Relaxed surfaces of LaCsSr2Ir4Ru4Si4As4 (P4/mmm)

Miller indices refer to the conventional cell with roughly a = 4.1 Å, c = 23.3 Å. A slab's termination, or an adsorbate's site, needn't be the most stable one. Unless it was free, the lattice is the bulk crystal's, which may come from another functional.

A (001) slab (4 As, 1 Cs, 4 Ir, 1 La, 4 Ru, 4 Si and 2 Sr atoms), relaxed in r2SCAN with the first 11 atoms held:
20
Lattice="4.1499 0 0 0 4.1499 0 0 0 36.9975" pbc="T T F"
Si 0 0 13.556
Ir 2.075 0 14.741
Ir 0 2.075 14.741
Si 2.075 2.075 15.977
La 0 0 17.309
Si 2.075 2.075 18.642
Ir 2.075 0 19.877
Ir 0 2.075 19.877
Si 0 0 21.063
Sr 2.075 2.075 22.567
As 0 0 23.946
As 2.075 2.075 8.26
Ru 2.075 0 9.483
Ru 0 2.075 9.483
As 0 0 10.719
Sr 2.075 2.075 12.066
Ru 2.075 0 25.188
Ru 0 2.075 25.188
As 2.075 2.075 26.452
Cs 0 0 28.495
